Relaxed point defects in Ga12SO17 (Cm)

Each is one defect in a periodic cell, named by the atoms that it adds and removes. Nearby atoms may have rearranged, and its site needn't be the most stable one. Unless it was free, the lattice is the bulk crystal's, which may come from another functional.

Ga in place of one S atom (Ga49O68S3, charge -3), loosely relaxed in r2SCAN:
120
Lattice="1.4017 -9.2278 -5.7632 1.4017 9.2278 -5.7632 12.2777 0 -0.0422" pbc="T T T"
Ga 5.38 -0.002 -10.967
Ga 7.38 -1.383 -10.358
Ga 13.662 -0.001 -10.418
Ga 7.379 1.38 -10.358
O 14.577 -1.564 -10.102
O 14.578 1.562 -10.1
O 8.635 -0.001 -9.991
Ga 10.363 -2.953 -9.658
Ga 4.302 -1.616 -9.714
Ga 10.47 -0.001 -9.726
Ga 4.306 1.614 -9.716
Ga 10.363 2.95 -9.659
O 12.339 -3.022 -8.967
O 12.328 -0.001 -9.036
O 12.34 3.02 -8.968
O 6.349 -1.636 -8.758
O 6.347 1.636 -8.759
O 10.323 -4.606 -8.39
O 10.323 4.603 -8.391
O 4.122 -3.104 -8.267
O 4.122 3.103 -8.267
O 10.27 -1.549 -8.246
O 4.196 -0.003 -8.226
O 10.27 1.547 -8.247
Ga 6.075 -6.133 -7.631
Ga 12.204 -4.606 -7.61
Ga 6.057 -3.07 -7.553
Ga 12.176 -1.546 -7.607
Ga 12.176 1.543 -7.607
Ga 6.057 3.069 -7.552
Ga 12.204 4.602 -7.611
Ga 6.075 6.131 -7.631
Ga 6.038 -0.001 -7.538
O 7.998 -6.168 -7.353
O 7.999 6.165 -7.354
O 1.824 -4.621 -7.26
O 7.986 -3.092 -7.254
O 1.79 -1.567 -7.294
O 1.79 1.563 -7.293
O 7.986 3.089 -7.254
O 1.823 4.618 -7.261
Ga 8.922 -4.627 -7.202
Ga 2.728 -0.002 -7.184
O 7.972 0 -7.169
Ga 8.923 4.625 -7.202
Ga 2.78 -6.186 -6.908
Ga 2.793 -3.084 -6.926
Ga 8.914 -1.543 -6.925
Ga 8.915 1.542 -6.925
Ga 2.793 3.081 -6.927
Ga 2.779 6.183 -6.907
O 5.912 -7.619 -6.497
O 11.912 -6.17 -6.466
O 11.911 6.166 -6.467
O 5.917 7.617 -6.496
O 5.732 -4.618 -6.425
O 11.897 -3.058 -6.435
O 11.829 -0.001 -6.444
O 11.897 3.055 -6.436
O 5.733 4.616 -6.424
O 5.79 -1.586 -6.337
O 5.789 1.584 -6.337
S 9.843 -4.649 -5.252
S 3.694 -0.001 -5.271
S 9.843 4.647 -5.251
O 9.441 -7.723 -5.139
O 3.242 -5.98 -5.147
O 3.196 -3.101 -5.122
O 9.371 -1.507 -5.125
O 9.372 1.505 -5.125
O 3.196 3.099 -5.123
O 3.24 5.979 -5.147
O 9.44 7.72 -5.139
Ga 12.184 -6.14 -4.625
Ga 6.118 -4.677 -4.615
Ga 12.234 -3.075 -4.613
Ga 6.144 -1.559 -4.552
Ga 12.254 -0.001 -4.639
Ga 6.144 1.556 -4.552
Ga 12.234 3.073 -4.614
Ga 6.119 4.674 -4.615
Ga 12.183 6.138 -4.625
O 13.247 -1.536 -4.38
O 13.246 1.534 -4.379
O 7.078 -6.232 -4.323
O 13.203 -4.615 -4.306
O 7.138 -3.13 -4.303
O 7.138 3.128 -4.303
O 13.202 4.613 -4.306
O 7.079 6.229 -4.323
O 7.123 -0.001 -4.244
Ga 9.026 -0.001 -3.955
Ga 2.857 -4.594 -3.926
Ga 9.021 -2.989 -3.897
Ga 2.882 -1.614 -3.896
Ga 2.882 1.612 -3.897
Ga 9.021 2.986 -3.897
Ga 2.857 4.591 -3.926
O 4.806 -4.597 -3.258
O 10.916 -0.001 -3.306
O 4.806 4.596 -3.258
O 10.948 -3.016 -3.238
O 4.84 -1.62 -3.232
O 4.84 1.618 -3.232
O 10.949 3.013 -3.237
O 2.781 -0.001 -2.692
O 2.715 -3.083 -2.513
O 8.864 -1.537 -2.508
O 8.865 1.535 -2.508
O 2.715 3.081 -2.514
Ga 10.791 -1.535 -1.859
Ga 10.792 1.532 -1.859
Ga 4.631 -0.001 -1.812
O 0.399 -1.553 -1.63
O 0.4 1.549 -1.626
O 6.589 0 -1.511
Ga 1.432 -0.004 -1.324
Ga 7.519 -1.535 -1.149
Ga 7.521 1.533 -1.149
O 10.427 -0.001 -0.699

Ga in place of one S atom (Ga49O68S3, charge +2, atomic moments summing to 0.8 μB), loosely relaxed in r2SCAN:
120
Lattice="1.4017 -9.2278 -5.7632 1.4017 9.2278 -5.7632 12.2777 0 -0.0422" pbc="T T T"
Ga 5.703 -0.002 -11.379
Ga 13.667 -0.001 -10.425
Ga 7.622 -1.548 -10.246
Ga 7.622 1.545 -10.246
O 14.715 -1.515 -10.148
O 14.715 1.513 -10.149
O 8.585 -0.002 -9.984
Ga 10.496 -0.001 -9.694
Ga 10.464 -2.995 -9.649
Ga 4.261 -1.682 -9.554
Ga 4.261 1.68 -9.553
Ga 10.463 2.992 -9.649
O 12.39 -3.017 -8.984
O 6.199 -1.57 -8.998
O 12.377 -0.001 -9.047
O 6.198 1.567 -8.999
O 12.39 3.015 -8.985
O 4.18 -0.001 -8.476
O 10.306 -4.623 -8.377
O 10.306 4.621 -8.377
O 10.285 -1.545 -8.264
O 10.285 1.542 -8.264
O 4.128 -3.1 -8.224
O 4.128 3.098 -8.224
Ga 6.005 -6.158 -7.59
Ga 12.192 -4.627 -7.581
Ga 6.045 -3.107 -7.567
Ga 12.207 -1.546 -7.605
Ga 6.096 -0.001 -7.576
Ga 12.207 1.543 -7.605
Ga 6.045 3.105 -7.568
Ga 12.192 4.624 -7.581
Ga 6.005 6.156 -7.59
O 7.948 -3.056 -7.351
O 7.948 3.054 -7.352
O 7.893 -6.206 -7.266
O 1.851 -1.562 -7.335
O 7.989 -0.001 -7.261
O 1.851 1.559 -7.336
O 7.893 6.204 -7.266
O 1.833 -4.63 -7.216
Ga 8.856 -4.638 -7.219
Ga 2.768 -0.001 -7.216
O 1.833 4.627 -7.216
Ga 8.856 4.636 -7.219
Ga 2.772 -6.169 -6.897
Ga 2.771 -3.091 -6.879
Ga 8.951 -1.547 -6.918
Ga 8.951 1.545 -6.918
Ga 2.77 3.088 -6.879
Ga 2.772 6.167 -6.897
O 11.863 -0.001 -6.46
O 11.914 -6.191 -6.433
O 5.684 -4.648 -6.41
O 11.954 -3.053 -6.438
O 5.783 -1.569 -6.438
O 5.783 1.567 -6.438
O 11.954 3.051 -6.438
O 5.684 4.646 -6.41
O 11.913 6.188 -6.433
O 5.614 -7.825 -6.309
O 5.614 7.822 -6.309
S 9.836 -4.606 -5.288
S 3.728 -0.001 -5.272
S 9.836 4.603 -5.289
O 9.392 -7.728 -5.114
O 3.245 -6.182 -5.1
O 3.252 -3.129 -5.095
O 9.351 -1.498 -5.122
O 9.351 1.496 -5.122
O 3.252 3.127 -5.095
O 3.246 6.179 -5.101
O 9.392 7.726 -5.114
Ga 12.232 -0.001 -4.653
Ga 12.258 -6.161 -4.616
Ga 6.102 -4.617 -4.61
Ga 12.231 -3.092 -4.603
Ga 6.106 -1.541 -4.603
Ga 6.105 1.539 -4.603
Ga 12.231 3.09 -4.603
Ga 6.102 4.615 -4.61
Ga 12.258 6.159 -4.616
O 7.148 -6.128 -4.322
O 13.255 -4.623 -4.293
O 7.094 -3.087 -4.301
O 13.244 -1.535 -4.349
O 7.073 -0.001 -4.256
O 13.244 1.533 -4.349
O 7.095 3.085 -4.301
O 13.255 4.621 -4.293
O 7.148 6.125 -4.321
Ga 9.004 -0.001 -3.955
Ga 2.878 -4.622 -3.933
Ga 9.011 -2.989 -3.901
Ga 2.847 -1.633 -3.898
Ga 2.847 1.631 -3.897
Ga 9.011 2.987 -3.901
Ga 2.878 4.62 -3.933
O 4.779 -4.625 -3.253
O 10.92 -0.001 -3.287
O 4.779 4.623 -3.253
O 10.952 -3.022 -3.217
O 4.831 -1.595 -3.166
O 4.831 1.592 -3.166
O 10.952 3.02 -3.218
O 2.77 -0.001 -2.651
O 2.723 -3.056 -2.473
O 8.842 -1.537 -2.512
O 8.842 1.534 -2.512
O 2.723 3.054 -2.473
Ga 4.747 -0.001 -1.976
Ga 10.752 -1.54 -1.861
Ga 10.752 1.537 -1.861
O 0.381 -1.569 -1.565
O 0.38 1.567 -1.565
Ga 1.267 -0.001 -1.503
O 6.565 -0.001 -1.44
Ga 7.551 -1.54 -1.137
Ga 7.551 1.538 -1.137
O 10.428 -0.001 -0.691

Ga in place of one S atom (Ga49O68S3, charge +4, atomic moments summing to 0.7 μB), loosely relaxed in r2SCAN:
120
Lattice="1.4017 -9.2278 -5.7632 1.4017 9.2278 -5.7632 12.2777 0 -0.0422" pbc="T T T"
Ga 13.673 0 -10.371
Ga 7.564 -1.534 -10.345
Ga 7.564 1.533 -10.345
O 14.709 -1.524 -10.132
O 14.709 1.524 -10.132
O 8.562 0 -10.041
Ga 10.468 0 -9.651
Ga 10.464 -2.988 -9.625
Ga 10.464 2.988 -9.625
Ga 4.267 -1.682 -9.549
Ga 4.267 1.682 -9.549
O 6.178 -1.488 -9.083
O 6.178 1.488 -9.083
O 12.389 0 -9.002
O 12.409 -3.045 -8.929
O 12.409 3.045 -8.929
O 4.144 0 -8.493
O 10.35 -4.656 -8.312
O 10.35 4.656 -8.312
O 4.155 -3.109 -8.235
O 10.303 -1.542 -8.231
O 10.303 1.542 -8.231
O 4.155 3.109 -8.235
Ga 6.093 0 -7.655
Ga 6.06 -3.13 -7.578
Ga 12.265 -1.557 -7.604
Ga 12.266 1.557 -7.604
Ga 6.059 3.129 -7.578
Ga 6.038 -6.164 -7.512
Ga 12.226 -4.595 -7.501
Ga 12.226 4.594 -7.501
Ga 6.038 6.164 -7.512
O 7.949 -6.19 -7.254
O 7.963 -3.058 -7.314
O 1.891 -1.578 -7.293
O 7.977 0 -7.257
O 1.891 1.577 -7.294
O 7.963 3.058 -7.314
O 7.948 6.19 -7.254
O 1.857 -4.665 -7.203
Ga 8.891 -4.626 -7.152
Ga 2.784 0 -7.169
Ga 8.891 4.626 -7.152
O 1.857 4.665 -7.203
Ga 8.915 -1.545 -6.951
Ga 8.915 1.545 -6.951
Ga 2.835 -6.2 -6.91
Ga 2.818 -3.124 -6.887
Ga 2.818 3.124 -6.887
Ga 2.835 6.2 -6.91
O 5.772 -1.573 -6.498
O 11.93 0 -6.471
O 5.772 1.572 -6.498
O 5.636 -7.74 -6.366
O 11.963 -6.189 -6.387
O 5.74 -4.626 -6.373
O 11.989 -3.012 -6.367
O 11.989 3.012 -6.367
O 5.74 4.626 -6.373
O 11.963 6.189 -6.387
O 5.635 7.74 -6.366
S 9.879 -4.566 -5.219
S 3.739 0 -5.209
S 9.879 4.566 -5.22
O 9.443 -7.731 -5.07
O 3.248 -6.197 -5.104
O 3.344 -3.176 -5.115
O 9.463 -1.342 -5.108
Ga 10.847 0 -5.067
O 9.463 1.342 -5.108
O 3.344 3.176 -5.115
O 3.248 6.197 -5.104
O 9.443 7.731 -5.07
Ga 6.011 -1.584 -4.655
Ga 6.011 1.584 -4.656
Ga 12.286 -6.127 -4.556
Ga 6.177 -4.608 -4.574
Ga 6.177 4.608 -4.574
Ga 12.287 6.127 -4.555
Ga 12.329 -3.03 -4.54
Ga 12.329 3.03 -4.54
O 7.167 -6.159 -4.296
O 13.293 -4.598 -4.272
O 7.161 -3.029 -4.314
O 6.93 0 -4.345
O 7.161 3.029 -4.314
O 13.294 4.598 -4.272
O 7.167 6.159 -4.296
O 1.11 -1.524 -4.18
O 1.11 1.524 -4.181
Ga 2.931 -4.648 -3.928
Ga 2.986 -1.736 -3.893
Ga 2.987 1.736 -3.893
Ga 2.931 4.648 -3.928
Ga 9.061 -2.994 -3.803
Ga 9.06 2.993 -3.803
Ga 8.594 0 -3.658
O 4.841 -4.644 -3.235
O 11.019 -2.904 -3.166
O 11.156 0 -3.214
O 11.019 2.904 -3.166
O 4.841 4.644 -3.235
O 4.835 -1.602 -3.149
Ga 0.806 0 -3.139
O 4.835 1.602 -3.149
O 2.776 -3.126 -2.469
O 8.849 -1.497 -2.478
O 8.849 1.497 -2.478
O 2.776 3.126 -2.469
O 2.698 0 -2.428
Ga 4.694 0 -1.836
Ga 10.864 -1.542 -1.737
Ga 10.864 1.542 -1.737
O 6.603 0 -1.481
O 0.596 -1.354 -1.441
O 0.596 1.353 -1.442
Ga 7.535 -1.547 -1.063
Ga 7.535 1.546 -1.063
Ga 1.804 -0.001 -0.702
O 10.454 0 -0.663

Ga in place of one S atom (Ga49O68S3, charge -2, atomic moments summing to 0.8 μB), loosely relaxed in r2SCAN:
120
Lattice="1.4017 -9.2278 -5.7632 1.4017 9.2278 -5.7632 12.2777 0 -0.0422" pbc="T T T"
Ga 5.391 -0.005 -10.995
Ga 13.689 -0.002 -10.417
Ga 7.423 -1.43 -10.329
Ga 7.414 1.424 -10.337
O 14.639 -1.555 -10.114
O 14.646 1.55 -10.115
O 8.606 0 -9.997
Ga 10.384 -2.962 -9.658
Ga 4.355 -1.68 -9.719
Ga 10.468 -0.001 -9.723
Ga 4.359 1.679 -9.704
Ga 10.38 2.958 -9.66
O 12.347 -0.001 -9.05
O 12.354 -3.016 -8.977
O 12.354 3.012 -8.979
O 6.333 -1.651 -8.779
O 6.325 1.654 -8.782
O 10.319 -4.608 -8.388
O 10.316 4.605 -8.389
O 4.131 -3.111 -8.262
O 10.273 -1.543 -8.257
O 4.218 0.005 -8.324
O 10.273 1.541 -8.258
O 4.129 3.113 -8.258
Ga 6.054 -6.15 -7.615
Ga 12.202 -4.608 -7.604
Ga 12.191 -1.542 -7.613
Ga 12.19 1.539 -7.614
Ga 12.199 4.604 -7.607
Ga 6.051 6.151 -7.612
Ga 6.06 -3.085 -7.542
Ga 6.053 -0.001 -7.542
Ga 6.06 3.086 -7.54
O 7.972 -6.179 -7.334
O 1.825 -4.616 -7.253
O 7.984 -3.088 -7.261
O 1.812 -1.56 -7.313
O 1.811 1.557 -7.314
O 7.983 3.086 -7.262
O 1.822 4.613 -7.256
O 7.969 6.179 -7.33
Ga 8.909 -4.635 -7.203
Ga 2.763 -0.001 -7.227
O 7.976 0.001 -7.191
Ga 8.907 4.635 -7.204
Ga 2.771 -6.178 -6.904
Ga 2.795 -3.081 -6.919
Ga 8.925 -1.544 -6.926
Ga 8.925 1.544 -6.926
Ga 2.791 3.079 -6.917
Ga 2.769 6.174 -6.905
O 5.852 -7.66 -6.47
O 11.918 -6.173 -6.453
O 11.832 -0.002 -6.455
O 11.918 6.169 -6.455
O 5.843 7.663 -6.463
O 5.723 -4.629 -6.415
O 11.907 -3.053 -6.442
O 5.781 -1.581 -6.35
O 5.781 1.58 -6.351
O 11.906 3.049 -6.443
O 5.725 4.629 -6.414
S 9.842 -4.643 -5.259
S 3.69 -0.002 -5.278
S 9.842 4.64 -5.26
O 9.423 -7.727 -5.136
O 3.246 -5.977 -5.139
O 3.205 -3.091 -5.115
O 9.369 -1.504 -5.126
O 9.37 1.502 -5.126
O 3.203 3.087 -5.115
O 3.247 5.965 -5.144
O 9.423 7.724 -5.135
Ga 12.223 -6.151 -4.617
Ga 6.114 -4.661 -4.606
Ga 12.227 -3.078 -4.615
Ga 6.125 -1.551 -4.556
Ga 12.239 -0.002 -4.647
Ga 6.127 1.548 -4.557
Ga 12.226 3.075 -4.616
Ga 6.115 4.658 -4.605
Ga 12.22 6.146 -4.617
O 13.235 -1.535 -4.381
O 13.235 1.531 -4.381
O 7.085 -6.215 -4.321
O 13.213 -4.609 -4.3
O 7.125 -3.115 -4.299
O 7.127 3.113 -4.3
O 13.212 4.605 -4.3
O 7.089 6.21 -4.32
O 7.112 -0.002 -4.247
Ga 9.019 -0.001 -3.957
Ga 2.861 -4.574 -3.916
Ga 9.017 -2.989 -3.903
Ga 2.857 -1.605 -3.892
Ga 2.857 1.602 -3.892
Ga 9.017 2.987 -3.902
Ga 2.86 4.57 -3.916
O 10.91 -0.002 -3.303
O 4.803 -4.587 -3.249
O 10.942 -3.021 -3.236
O 4.829 -1.599 -3.213
O 4.829 1.598 -3.217
O 10.942 3.018 -3.235
O 4.803 4.587 -3.249
O 2.758 -0.001 -2.664
O 2.712 -3.071 -2.502
O 8.859 -1.539 -2.509
O 8.858 1.536 -2.509
O 2.713 3.069 -2.503
Ga 10.779 -1.539 -1.861
Ga 4.654 0.001 -1.852
Ga 10.777 1.536 -1.861
O 12.668 -1.565 -1.675
O 12.665 1.565 -1.675
O 6.584 -0.002 -1.502
Ga 1.367 0.002 -1.332
Ga 7.527 -1.534 -1.148
Ga 7.524 1.532 -1.149
O 10.438 -0.001 -0.694
